Relaxed structures from a DFT study of Cu on La's site in La2O3 (P-3m1)

They can include metastable forms and reference structures, such as a clean host or a free molecule. Learned potentials proposed many of the starting structures, and made any amorphous part.

A periodic cell (CuLa47O72), relaxed in HSE06:
120
Lattice="0 13.5758 0 11.757 -6.7879 0 0 -6.7879 -12.2783" pbc="T T T"
O 5.896 -7.949 -11.435
O 9.814 -7.931 -11.393
O 7.823 -4.553 -11.378
O 4.06 -4.457 -11.375
O 11.751 -4.526 -11.376
O 1.967 -1.102 -11.426
O 5.856 -1.147 -11.393
O 9.776 -1.131 -11.369
O 3.916 2.282 -11.388
O 7.813 2.256 -11.389
O 0.103 -4.611 -11.322
O 1.922 5.806 -11.34
Cu 1.124 -6.126 -11.225
La 7.851 -9.056 -10.734
La 5.836 -5.692 -10.722
La 9.789 -5.684 -10.728
La 0.052 -2.269 -10.72
La 3.882 -2.304 -10.729
La 7.807 -2.286 -10.735
La 11.73 -2.283 -10.73
La 1.963 1.145 -10.731
La 5.848 1.123 -10.727
La 9.752 1.138 -10.721
La 3.922 4.578 -10.719
O 0.229 6.929 -9.657
O 9.83 -10.189 -9.278
O 1.986 3.462 -9.267
O 7.884 -6.818 -9.185
O 9.774 -3.352 -9.205
O 0.006 0.004 -9.229
O 7.84 -0.022 -9.204
O 3.955 0.052 -9.173
O 5.895 3.388 -9.203
O 4.184 -7.009 -9.07
O 5.901 -3.383 -9.14
O 1.934 -3.077 -9.066
La 2.09 5.676 -7.773
La 0.103 9.118 -7.797
La 9.802 -7.894 -7.688
La 3.937 -4.515 -7.749
La 7.816 -4.526 -7.681
La 9.714 -1.176 -7.686
La 1.962 -1.111 -7.685
La 5.855 -1.122 -7.671
La 0.007 2.304 -7.707
La 3.958 2.258 -7.679
La 7.878 2.253 -7.697
La 5.905 5.645 -7.671
O 9.897 1.104 -7.163
O 0.024 4.623 -7.154
O 1.993 7.914 -7.091
O 11.732 -9.044 -7.016
O 5.885 -5.637 -7.002
O 9.807 -5.627 -7.04
O 3.942 -2.267 -7.001
O 7.813 -2.256 -6.986
O 5.92 1.14 -7.003
O 1.958 1.206 -7.046
O 3.939 4.494 -6.973
O 7.902 4.487 -7.009
O 3.912 -4.525 -5.272
O 11.747 -4.465 -5.296
O 9.787 -1.14 -5.281
O 7.902 2.231 -5.268
O 1.993 5.642 -5.256
O 0.04 9.051 -5.303
O 9.811 -7.884 -5.226
O 7.836 -4.514 -5.22
O 1.953 -1.117 -5.233
O 5.855 -1.109 -5.177
O 3.949 2.248 -5.222
O 5.905 5.652 -5.199
La 11.755 -9.066 -4.612
La 5.867 -5.652 -4.587
La 9.805 -5.627 -4.601
La 3.897 -2.279 -4.599
La 7.823 -2.249 -4.556
La 9.862 1.13 -4.637
La 1.958 1.162 -4.598
La 5.92 1.168 -4.563
La 3.955 4.508 -4.566
La 7.872 4.507 -4.579
La 0.015 4.563 -4.647
La 1.978 7.905 -4.627
O 5.85 -3.403 -3.051
O 9.823 -3.392 -3.06
O 7.863 -0.011 -3.066
O 11.75 -0.011 -3.115
O 5.962 3.377 -3.106
O 9.846 3.382 -3.098
O 3.906 6.803 -3.076
O 1.948 10.194 -3.068
O 3.753 0.042 -2.952
O 0.026 0.08 -3.037
O 1.895 3.285 -3.022
O 7.878 6.8 -3.019
La 7.82 -4.545 -1.551
La 11.734 -4.504 -1.592
La 5.867 -1.155 -1.552
La 1.951 -1.132 -1.594
La 9.799 -1.138 -1.551
La 11.747 2.272 -1.556
La 1.956 5.664 -1.558
La 7.827 2.238 -1.544
La 5.875 5.639 -1.548
La 9.785 5.678 -1.538
La 3.909 9.054 -1.545
La 3.848 2.2 -1.402
O 9.795 -5.638 -0.85
O 7.843 -2.275 -0.913
O 3.874 -2.249 -0.874
O 5.867 1.099 -0.927
O 9.804 1.126 -0.89
O 0.005 4.509 -0.869
O 3.898 4.511 -0.95
O 7.846 4.512 -0.896
O 11.751 4.529 -0.87
O 1.946 7.928 -0.9
O 5.862 7.903 -0.896
O 1.812 1.064 -0.63

A periodic cell (CuLa47O72, charge -1, net moment 1 μB), relaxed in HSE06:
120
Lattice="0 13.5758 0 11.757 -6.7879 0 0 -6.7879 -12.2783" pbc="T T T"
O 5.893 -7.948 -11.441
O 9.815 -7.929 -11.403
O 4.059 -4.454 -11.387
O 7.821 -4.549 -11.391
O 11.748 -4.525 -11.397
O 1.959 -1.102 -11.433
O 5.855 -1.144 -11.404
O 9.763 -1.139 -11.41
O 3.917 2.285 -11.4
O 7.814 2.258 -11.407
O 1.93 5.721 -11.352
O 0.031 -4.563 -11.337
Cu 1.149 -6.112 -11.184
La 7.85 -9.058 -10.742
La 5.832 -5.691 -10.736
La 9.792 -5.677 -10.738
La 0.044 -2.287 -10.741
La 3.877 -2.298 -10.741
La 7.808 -2.283 -10.747
La 11.732 -2.262 -10.743
La 1.959 1.149 -10.738
La 5.852 1.128 -10.737
La 9.771 1.127 -10.736
La 3.902 4.582 -10.74
O 0.055 6.829 -9.463
O 9.793 -10.173 -9.252
O 7.884 -6.819 -9.201
O 5.906 -3.375 -9.153
O 9.775 -3.367 -9.218
O 0.004 0.037 -9.22
O 7.831 -0.017 -9.216
O 3.943 0.057 -9.194
O 1.978 3.418 -9.248
O 5.912 3.374 -9.198
O 4.175 -6.982 -9.083
O 1.948 -3.088 -9.078
La 3.932 -4.511 -7.764
La 2.043 5.687 -7.794
La 0.076 9.089 -7.812
La 9.794 -7.905 -7.696
La 7.829 -4.515 -7.694
La 1.96 -1.122 -7.694
La 5.876 -1.125 -7.683
La 9.776 -1.142 -7.716
La 0.01 2.284 -7.711
La 3.941 2.26 -7.691
La 7.858 2.263 -7.703
La 5.885 5.652 -7.684
O 9.86 1.128 -7.123
O 0.029 4.582 -7.119
O 1.987 7.925 -7.105
O 11.729 -9.046 -7.031
O 5.89 -5.631 -7.02
O 9.802 -5.636 -7.04
O 3.948 -2.259 -7.013
O 7.846 -2.247 -7.015
O 5.901 1.135 -7.01
O 1.961 1.187 -7.031
O 3.919 4.499 -6.998
O 7.88 4.499 -7.008
O 3.916 -4.521 -5.289
O 11.748 -4.488 -5.286
O 9.809 -1.126 -5.288
O 7.875 2.239 -5.263
O 1.981 5.664 -5.279
O 0.03 9.05 -5.314
O 9.8 -7.896 -5.236
O 7.837 -4.511 -5.239
O 1.952 -1.126 -5.241
O 5.876 -1.12 -5.205
O 3.937 2.254 -5.232
O 5.884 5.659 -5.216
La 11.752 -9.063 -4.62
La 5.869 -5.645 -4.605
La 9.806 -5.637 -4.602
La 3.907 -2.269 -4.605
La 7.852 -2.247 -4.585
La 9.845 1.139 -4.642
La 1.956 1.151 -4.596
La 5.897 1.155 -4.572
La 0.024 4.549 -4.643
La 3.926 4.514 -4.586
La 7.849 4.512 -4.589
La 1.973 7.923 -4.638
O 11.755 -6.738 -3.075
O 5.855 -3.409 -3.063
O 9.8 -3.376 -3.088
O 7.864 -0.013 -3.075
O 1.906 3.352 -3.08
O 5.944 3.385 -3.109
O 9.832 3.379 -3.104
O -0.001 6.793 -3.105
O 3.9 6.809 -3.082
O 1.952 10.165 -3.095
O 3.826 0.009 -3.023
O 7.855 6.798 -3.046
La 7.82 -4.541 -1.564
La 11.747 -4.515 -1.568
La 5.872 -1.155 -1.57
La 1.951 -1.117 -1.572
La 9.799 -1.135 -1.565
La 7.823 2.24 -1.557
La 11.749 2.27 -1.567
La 5.866 5.64 -1.563
La 1.952 5.674 -1.573
La 9.783 5.669 -1.563
La 3.909 9.054 -1.56
La 3.851 2.209 -1.428
O 3.891 4.519 -0.953
O 9.791 -5.647 -0.889
O 3.888 -2.251 -0.903
O 7.847 -2.274 -0.921
O 5.869 1.097 -0.936
O 9.798 1.128 -0.901
O 0.005 4.518 -0.897
O 7.832 4.51 -0.915
O 11.748 4.531 -0.904
O 1.949 7.934 -0.905
O 5.862 7.904 -0.907
O 1.854 1.088 -0.783

A periodic cell (CuLa47O72, charge -2), relaxed in HSE06:
120
Lattice="0 13.5758 0 11.757 -6.7879 0 0 -6.7879 -12.2783" pbc="T T T"
O 11.686 -11.254 -11.51
O 5.92 -7.94 -11.396
O 9.818 -7.921 -11.373
O 3.804 -4.587 -11.43
O 7.829 -4.542 -11.373
O 5.846 -1.154 -11.372
O 9.77 -1.154 -11.415
O 1.97 -1.077 -11.442
O 7.861 2.235 -11.369
O 0.001 2.315 -11.399
O 3.93 2.281 -11.396
O 1.966 5.805 -11.439
Cu 2.713 -6.081 -11.297
La 0.064 -2.304 -10.763
La 9.892 1.12 -10.758
La 7.866 -9.074 -10.731
La 5.85 -5.684 -10.726
La 9.827 -5.641 -10.723
La 3.838 -2.309 -10.738
La 7.825 -2.273 -10.732
La 5.87 1.122 -10.722
La 1.955 1.165 -10.733
La 0.025 4.612 -10.74
La 3.928 4.556 -10.732
O 1.971 3.488 -9.287
O 9.843 -10.2 -9.207
O 7.852 -6.787 -9.189
O 5.806 -3.448 -9.244
O 9.79 -3.416 -9.209
O 3.901 0.05 -9.206
O 7.778 -0.036 -9.172
O 0.01 0.101 -9.214
O 5.87 3.366 -9.226
O 4.159 -6.928 -9.091
O 1.959 -3.027 -9.128
O 11.5 -0.156 -9.106
La 3.921 -4.506 -7.752
La 11.755 2.294 -7.765
La 1.955 5.716 -7.788
La 9.779 -7.927 -7.716
La 7.846 -4.554 -7.689
La 11.751 -4.519 -7.674
La 1.965 -1.1 -7.681
La 5.895 -1.134 -7.709
La 9.813 -1.129 -7.698
La 7.835 2.235 -7.7
La 3.914 2.264 -7.671
La 5.855 5.659 -7.695
O 7.837 4.481 -7.062
O 1.955 7.98 -7.13
O 11.737 -9.019 -7.028
O 9.81 -5.661 -7.018
O 5.878 -5.631 -7.013
O 7.828 -2.313 -7.05
O 3.941 -2.246 -7.017
O 5.861 1.129 -7.022
O 1.954 1.204 -7.023
O 9.797 1.16 -7.024
O 0.035 4.511 -7.018
O 3.879 4.504 -7.026
O 1.959 5.766 -5.363
O 9.725 -7.947 -5.316
O 3.916 -4.518 -5.277
O 5.944 -1.154 -5.302
O 0.001 9.069 -5.3
O 7.839 -4.543 -5.232
O 1.968 -1.082 -5.178
O 9.797 -1.12 -5.232
O 7.837 2.248 -5.242
O 0.001 2.263 -5.172
O 3.907 2.251 -5.173
O 5.872 5.66 -5.242
La 11.722 -9.013 -4.613
La 5.865 -5.653 -4.6
La 9.799 -5.706 -4.576
La 7.864 -2.287 -4.605
La 3.958 -2.236 -4.605
La 5.878 1.088 -4.583
La 9.82 1.148 -4.608
La 7.81 4.507 -4.614
La 0.058 4.568 -4.609
La 3.856 4.559 -4.618
La 1.949 7.971 -4.644
La 1.945 1.16 -4.493
O 11.489 -6.961 -3.192
O 1.974 3.738 -3.223
O 5.885 -3.401 -3.067
O 4.194 -0.152 -3.145
O 9.795 3.39 -3.072
O 7.815 6.75 -3.062
O 3.908 6.815 -3.07
O 0.026 6.857 -3.106
O 1.962 10.214 -3.053
O 9.776 -3.395 -3.016
O 7.84 -0.011 -3.031
O 5.877 3.369 -3.019
O 1.943 1.162 -1.895
La 1.971 -1.152 -1.598
La 5.895 -1.138 -1.561
La 3.962 2.28 -1.589
La 9.777 5.634 -1.581
La 1.973 5.709 -1.593
La 0.005 9.08 -1.553
La 3.926 9.064 -1.554
La 7.843 -4.539 -1.543
La 11.697 -4.478 -1.546
La 9.793 -1.126 -1.548
La 7.833 2.247 -1.544
La 5.87 5.643 -1.544
O 9.785 -5.688 -0.927
O 3.914 -2.258 -0.889
O 7.868 -2.288 -0.875
O 5.876 1.134 -0.874
O 9.81 1.138 -0.889
O 3.908 4.505 -0.899
O 7.804 4.498 -0.882
O 0.018 4.576 -0.944
O 5.877 7.908 -0.887
O 1.96 7.978 -0.897
O 0.025 11.346 -0.896

A periodic cell (CuLa47O72), relaxed in DD-r2SCAN (22.5% exact exchange):
120
Lattice="0 13.59 0 11.7693 -6.795 0 0 -6.795 -12.2225" pbc="T T T"
O 5.89 -7.958 -11.385
O 1.956 -1.106 -11.371
O 9.815 -7.94 -11.337
O 0.101 -4.626 -11.251
O 7.821 -4.558 -11.327
O 4.047 -4.467 -11.315
O 11.754 -4.533 -11.318
O 5.852 -1.149 -11.345
O 9.781 -1.133 -11.304
O 3.913 2.284 -11.336
O 7.813 2.258 -11.336
O 1.912 5.82 -11.271
Cu 1.116 -6.136 -11.16
La 7.847 -9.064 -10.682
La 5.831 -5.699 -10.669
La 9.788 -5.689 -10.674
La 0.041 -2.274 -10.667
La 3.876 -2.306 -10.675
La 7.802 -2.291 -10.683
La 11.735 -2.292 -10.67
La 1.959 1.143 -10.676
La 5.847 1.121 -10.678
La 9.749 1.139 -10.662
La 3.917 4.582 -10.67
O 0.228 6.936 -9.596
O 9.824 -10.196 -9.236
O 11.767 -6.797 -9.185
O 9.774 -3.37 -9.167
O 7.83 -0.02 -9.169
O 5.889 3.398 -9.163
O 1.981 3.454 -9.228
O 7.873 -6.826 -9.148
O 5.902 -3.383 -9.109
O 3.944 0.043 -9.14
O 4.173 -6.998 -9.03
O 1.939 -3.098 -9.025
La 2.077 5.688 -7.752
La 0.096 9.118 -7.776
La 9.806 -7.91 -7.661
La 3.924 -4.525 -7.733
La 7.815 -4.533 -7.655
La 11.766 -4.496 -7.683
La 9.718 -1.177 -7.665
La 1.958 -1.115 -7.655
La 3.95 2.265 -7.655
La 7.871 2.257 -7.668
La 5.853 -1.125 -7.643
La 5.902 5.652 -7.637
O 9.893 1.103 -7.143
O 0.014 4.624 -7.136
O 1.984 7.92 -7.056
O 11.737 -9.059 -6.994
O 5.882 -5.642 -6.976
O 9.807 -5.639 -7.016
O 3.939 -2.271 -6.975
O 7.815 -2.259 -6.964
O 5.912 1.142 -6.978
O 1.952 1.202 -7.023
O 7.898 4.493 -6.979
O 3.931 4.502 -6.949
O 11.75 -4.474 -5.273
O 9.791 -1.143 -5.259
O 0.026 9.056 -5.277
O 9.814 -7.898 -5.201
O 3.905 -4.532 -5.245
O 7.836 -4.519 -5.195
O 1.946 -1.121 -5.206
O 5.854 -1.111 -5.151
O 7.896 2.234 -5.239
O 3.94 2.251 -5.202
O 1.981 5.646 -5.229
O 5.9 5.657 -5.168
La 11.759 -9.08 -4.588
La 5.862 -5.656 -4.564
La 9.805 -5.638 -4.577
La 3.894 -2.285 -4.575
La 9.857 1.128 -4.614
La 1.952 1.16 -4.578
La 7.871 4.514 -4.552
La 0.005 4.562 -4.624
La 1.969 7.913 -4.601
La 7.825 -2.253 -4.534
La 5.909 1.167 -4.536
La 3.943 4.512 -4.54
O 9.826 -3.398 -3.05
O 7.868 -0.009 -3.055
O 11.749 -0.015 -3.093
O 5.944 3.379 -3.085
O 9.845 3.387 -3.079
O 3.898 6.808 -3.061
O 1.936 10.2 -3.055
O 5.847 -3.408 -3.042
O 0.019 0.072 -3.02
O 1.891 3.289 -3.009
O 7.883 6.805 -3.014
O 3.757 0.043 -2.949
La 7.821 -4.55 -1.553
La 11.739 -4.513 -1.582
La 5.863 -1.155 -1.557
La 1.94 -1.133 -1.587
La 9.802 -1.139 -1.551
La 11.751 2.271 -1.553
La 5.869 5.642 -1.552
La 1.947 5.668 -1.558
La 7.827 2.239 -1.544
La 9.79 5.68 -1.535
La 3.903 9.061 -1.546
La 3.841 2.203 -1.4
O 3.866 -2.251 -0.878
O 7.841 -2.278 -0.919
O 11.764 -2.289 -0.865
O 5.863 1.1 -0.93
O 9.805 1.127 -0.888
O 3.89 4.514 -0.949
O 7.847 4.518 -0.899
O 11.759 4.532 -0.863
O 1.939 7.934 -0.9
O 5.861 7.911 -0.902
O 9.799 -5.645 -0.846
O 1.799 1.059 -0.613

A periodic cell (CuLa47O72, charge -1, net moment 1 μB), relaxed in DD-r2SCAN (22.5% exact exchange):
120
Lattice="0 13.59 0 11.7693 -6.795 0 0 -6.795 -12.2225" pbc="T T T"
O 5.89 -7.957 -11.38
O 1.952 -1.108 -11.369
O 9.817 -7.94 -11.339
O 0.032 -4.577 -11.26
O 7.823 -4.555 -11.33
O 4.046 -4.466 -11.316
O 11.755 -4.535 -11.331
O 5.855 -1.146 -11.344
O 9.772 -1.141 -11.339
O 3.915 2.285 -11.337
O 7.816 2.259 -11.344
O 1.925 5.732 -11.277
Cu 1.149 -6.12 -11.114
La 7.848 -9.067 -10.681
La 5.831 -5.698 -10.673
La 9.794 -5.684 -10.675
La 0.036 -2.293 -10.677
La 3.875 -2.303 -10.678
La 7.808 -2.287 -10.686
La 11.741 -2.272 -10.677
La 1.957 1.144 -10.675
La 5.854 1.125 -10.678
La 9.773 1.128 -10.672
La 3.901 4.584 -10.68
O 0.061 6.838 -9.401
O 9.793 -10.185 -9.203
O 7.877 -6.827 -9.154
O 11.767 -6.77 -9.169
O 9.78 -3.381 -9.17
O 7.828 -0.016 -9.171
O 1.972 3.412 -9.199
O 5.907 3.383 -9.152
O 5.908 -3.378 -9.113
O 3.936 0.045 -9.149
O 4.164 -6.975 -9.031
O 1.95 -3.11 -9.027
La 2.034 5.696 -7.763
La 0.072 9.089 -7.781
La 9.801 -7.92 -7.66
La 3.921 -4.524 -7.738
La 7.83 -4.523 -7.659
La 1.957 -1.127 -7.654
La 9.782 -1.145 -7.682
La 0.003 2.282 -7.676
La 3.936 2.265 -7.656
La 7.857 2.264 -7.665
La 5.874 -1.129 -7.647
La 5.885 5.656 -7.643
O 9.86 1.127 -7.091
O 0.021 4.582 -7.086
O 1.981 7.929 -7.06
O 11.736 -9.062 -6.997
O 5.889 -5.638 -6.985
O 9.805 -5.647 -7.006
O 3.947 -2.266 -6.979
O 7.848 -2.251 -6.983
O 5.898 1.135 -6.977
O 1.956 1.182 -6.997
O 3.915 4.504 -6.965
O 7.88 4.502 -6.972
O 3.911 -4.53 -5.253
O 11.754 -4.497 -5.252
O 9.812 -1.13 -5.255
O 0.021 9.054 -5.277
O 9.806 -7.909 -5.201
O 7.84 -4.518 -5.204
O 1.949 -1.131 -5.205
O 5.875 -1.123 -5.17
O 7.873 2.241 -5.225
O 3.931 2.255 -5.202
O 1.973 5.665 -5.241
O 5.883 5.662 -5.179
La 11.76 -9.078 -4.586
La 5.867 -5.652 -4.572
La 9.808 -5.647 -4.569
La 3.906 -2.277 -4.573
La 7.853 -2.252 -4.553
La 1.952 1.148 -4.565
La 9.844 1.137 -4.609
La 0.015 4.549 -4.61
La 3.92 4.515 -4.551
La 7.852 4.517 -4.554
La 1.967 7.927 -4.603
La 5.89 1.154 -4.536
O 9.806 -3.384 -3.067
O 7.867 -0.012 -3.054
O 11.758 -0.001 -3.078
O 1.906 3.348 -3.052
O 5.931 3.387 -3.083
O 9.834 3.382 -3.078
O 3.898 6.811 -3.059
O 1.945 10.173 -3.071
O 11.763 -6.754 -3.049
O 5.855 -3.414 -3.046
O 3.828 0.013 -3.004
O 7.861 6.803 -3.03
La 7.824 -4.546 -1.556
La 11.756 -4.525 -1.552
La 5.871 -1.156 -1.564
La 1.945 -1.12 -1.557
La 9.804 -1.138 -1.555
La 11.755 2.267 -1.556
La 5.864 5.643 -1.556
La 1.947 5.675 -1.563
La 9.79 5.671 -1.551
La 3.906 9.061 -1.55
La 7.825 2.24 -1.548
La 3.844 2.208 -1.416
O 9.797 -5.655 -0.877
O 3.885 -2.255 -0.896
O 7.847 -2.278 -0.916
O 11.767 -2.279 -0.885
O 5.867 1.098 -0.928
O 9.801 1.127 -0.892
O 3.888 4.521 -0.941
O 7.836 4.515 -0.909
O 11.756 4.532 -0.889
O 1.945 7.938 -0.897
O 5.863 7.911 -0.902
O 1.845 1.082 -0.76

A periodic cell (CuLa47O72, charge -2), relaxed in DD-r2SCAN (22.5% exact exchange):
120
Lattice="0 13.59 0 11.7693 -6.795 0 0 -6.795 -12.2225" pbc="T T T"
O 11.705 -11.274 -11.444
O 3.805 -4.601 -11.363
O 9.786 -1.157 -11.36
O 1.975 -1.087 -11.381
O 1.972 5.812 -11.369
O 5.926 -7.95 -11.342
O 9.831 -7.931 -11.319
O 7.841 -4.548 -11.319
O 5.856 -1.156 -11.318
O 7.868 2.237 -11.316
O 0.003 2.31 -11.339
O 3.935 2.279 -11.338
Cu 2.723 -6.094 -11.235
La 7.876 -9.084 -10.676
La 5.86 -5.691 -10.673
La 9.836 -5.652 -10.67
La 0.063 -2.311 -10.705
La 3.849 -2.316 -10.682
La 7.837 -2.277 -10.676
La 5.881 1.12 -10.669
La 9.9 1.119 -10.702
La 1.96 1.159 -10.676
La 0.026 4.611 -10.684
La 3.935 4.558 -10.678
O 9.847 -10.21 -9.17
O 7.857 -6.796 -9.156
O 5.826 -3.446 -9.206
O 9.806 -3.413 -9.17
O 3.907 0.034 -9.166
O 0.014 0.079 -9.171
O 5.878 3.376 -9.185
O 1.974 3.472 -9.236
O 1.964 -3.06 -9.072
O 11.527 -0.148 -9.056
O 7.802 -0.035 -9.14
O 4.153 -6.928 -9.048
La 1.959 5.722 -7.76
La 9.798 -7.938 -7.687
La 7.853 -4.557 -7.661
La 3.916 -4.519 -7.731
La 5.898 -1.14 -7.681
La 9.824 -1.132 -7.665
La 7.849 2.239 -7.673
La 5.866 5.663 -7.664
La 0.01 9.079 -7.744
La 1.967 -1.107 -7.646
La 0 2.272 -7.645
La 3.918 2.265 -7.642
O 1.96 7.979 -7.088
O 11.75 -9.037 -6.999
O 9.821 -5.668 -6.995
O 5.887 -5.638 -6.99
O 3.948 -2.256 -6.99
O 7.836 -2.314 -7.021
O 5.872 1.128 -7.001
O 1.958 1.197 -6.993
O 9.809 1.16 -6.997
O 0.036 4.513 -6.99
O 3.887 4.507 -7
O 7.85 4.488 -7.033
O 9.744 -7.954 -5.283
O 3.922 -4.528 -5.25
O 5.947 -1.155 -5.272
O 1.963 5.76 -5.327
O 0.005 9.071 -5.27
O 7.849 -4.548 -5.206
O 1.971 -1.091 -5.153
O 9.809 -1.123 -5.204
O 0.004 2.262 -5.151
O 3.914 2.25 -5.153
O 7.847 2.25 -5.216
O 5.881 5.664 -5.216
La 11.739 -9.032 -4.587
La 5.873 -5.66 -4.577
La 9.812 -5.709 -4.552
La 7.872 -2.289 -4.578
La 3.962 -2.246 -4.58
La 5.886 1.092 -4.561
La 9.831 1.147 -4.584
La 7.822 4.512 -4.587
La 0.055 4.565 -4.581
La 3.867 4.558 -4.592
La 1.955 7.972 -4.614
La 1.95 1.155 -4.464
O 11.527 -6.957 -3.168
O 1.979 3.708 -3.195
O 5.89 -3.404 -3.055
O 4.177 -0.14 -3.125
O 9.809 3.392 -3.059
O 3.916 6.815 -3.054
O 0.025 6.852 -3.083
O 9.791 -3.399 -3.015
O 7.847 -0.011 -3.023
O 5.886 3.376 -3.017
O 7.827 6.759 -3.05
O 1.966 10.213 -3.043
O 1.947 1.157 -1.856
La 1.974 -1.15 -1.591
La 5.902 -1.141 -1.558
La 3.96 2.276 -1.584
La 9.792 5.638 -1.576
La 1.977 5.707 -1.585
La 3.931 9.07 -1.551
La 7.852 -4.546 -1.543
La 11.719 -4.491 -1.541
La 9.81 -1.13 -1.549
La 7.844 2.248 -1.544
La 5.877 5.647 -1.544
La 0.008 9.084 -1.55
O 9.795 -5.695 -0.927
O 3.92 -2.265 -0.886
O 7.877 -2.291 -0.88
O 5.885 1.135 -0.875
O 9.821 1.137 -0.89
O 3.916 4.505 -0.895
O 7.816 4.503 -0.884
O 0.019 4.575 -0.94
O 5.885 7.915 -0.888
O 1.965 7.979 -0.894
O 0.028 11.352 -0.892

A periodic cell (CuLa47O72), relaxed in r2SCAN:
120
Lattice="0 13.632 0 11.8057 -6.816 0 0 -6.816 -12.2535" pbc="T T T"
O 5.907 -7.983 -11.415
O 9.844 -7.963 -11.369
O 7.845 -4.572 -11.357
O 5.871 -1.153 -11.376
O 1.962 -1.111 -11.399
O 3.925 2.288 -11.366
O 7.836 2.266 -11.365
O 0.098 -4.628 -11.266
O 4.061 -4.481 -11.344
O 11.791 -4.547 -11.346
O 9.809 -1.137 -11.335
O 1.927 5.828 -11.289
Cu 1.114 -6.158 -11.18
La 7.872 -9.092 -10.708
La 5.85 -5.718 -10.696
La 9.818 -5.706 -10.7
La 0.038 -2.275 -10.691
La 3.889 -2.313 -10.702
La 7.826 -2.298 -10.71
La 11.768 -2.299 -10.697
La 1.965 1.146 -10.701
La 5.865 1.123 -10.704
La 9.777 1.141 -10.688
La 3.933 4.591 -10.694
O 0.216 6.949 -9.597
O 9.847 -10.222 -9.26
O 7.896 -6.848 -9.173
O 11.803 -6.823 -9.213
O 9.803 -3.38 -9.192
O 3.958 0.041 -9.163
O 7.852 -0.019 -9.194
O 5.904 3.41 -9.189
O 1.99 3.458 -9.25
O 4.187 -7.019 -9.05
O 5.92 -3.393 -9.131
O 1.95 -3.11 -9.043
La 3.936 -4.538 -7.756
La 2.083 5.706 -7.777
La 0.099 9.145 -7.802
La 9.835 -7.935 -7.682
La 7.84 -4.545 -7.677
La 11.803 -4.51 -7.705
La 9.752 -1.179 -7.689
La 1.965 -1.12 -7.675
La 5.871 -1.127 -7.665
La 3.96 2.272 -7.676
La 7.896 2.265 -7.69
La 5.919 5.671 -7.658
O 9.924 1.109 -7.162
O 0.016 4.637 -7.154
O 1.991 7.944 -7.076
O 11.773 -9.088 -7.013
O 5.901 -5.658 -6.993
O 9.837 -5.656 -7.036
O 3.953 -2.278 -6.991
O 7.841 -2.264 -6.983
O 5.93 1.147 -6.996
O 1.957 1.204 -7.04
O 3.943 4.515 -6.967
O 7.921 4.507 -6.995
O 3.917 -4.546 -5.259
O 11.786 -4.488 -5.288
O 9.822 -1.145 -5.275
O 7.921 2.241 -5.253
O 0.028 9.083 -5.294
O 9.845 -7.922 -5.213
O 7.861 -4.531 -5.208
O 1.951 -1.126 -5.219
O 5.872 -1.113 -5.162
O 3.951 2.258 -5.214
O 1.988 5.662 -5.243
O 5.918 5.675 -5.179
La 11.796 -9.111 -4.599
La 5.88 -5.672 -4.574
La 9.835 -5.654 -4.588
La 3.906 -2.293 -4.585
La 9.889 1.133 -4.626
La 1.956 1.163 -4.587
La 3.956 4.525 -4.55
La 7.895 4.528 -4.561
La 0.005 4.576 -4.635
La 1.975 7.936 -4.612
La 7.85 -2.258 -4.545
La 5.928 1.173 -4.547
O 5.864 -3.419 -3.05
O 9.858 -3.408 -3.059
O 7.895 -0.008 -3.064
O 11.786 -0.014 -3.103
O 5.963 3.388 -3.095
O 9.877 3.395 -3.09
O 3.909 6.83 -3.069
O 1.942 10.23 -3.063
O 3.763 0.044 -2.951
O 0.021 0.076 -3.024
O 1.894 3.296 -3.015
O 7.909 6.828 -3.02
La 7.845 -4.563 -1.56
La 11.775 -4.527 -1.585
La 5.879 -1.16 -1.564
La 1.946 -1.136 -1.591
La 9.831 -1.142 -1.559
La 7.853 2.246 -1.551
La 11.788 2.278 -1.56
La 1.953 5.685 -1.565
La 5.888 5.66 -1.559
La 3.914 9.087 -1.553
La 9.821 5.7 -1.541
La 3.855 2.21 -1.406
O 3.903 4.528 -0.952
O 3.878 -2.26 -0.88
O 7.865 -2.284 -0.923
O 11.8 -2.294 -0.867
O 5.882 1.103 -0.933
O 9.836 1.131 -0.891
O 7.872 4.532 -0.904
O 11.795 4.546 -0.866
O 5.88 7.935 -0.905
O 1.944 7.957 -0.902
O 9.829 -5.661 -0.847
O 1.812 1.067 -0.614
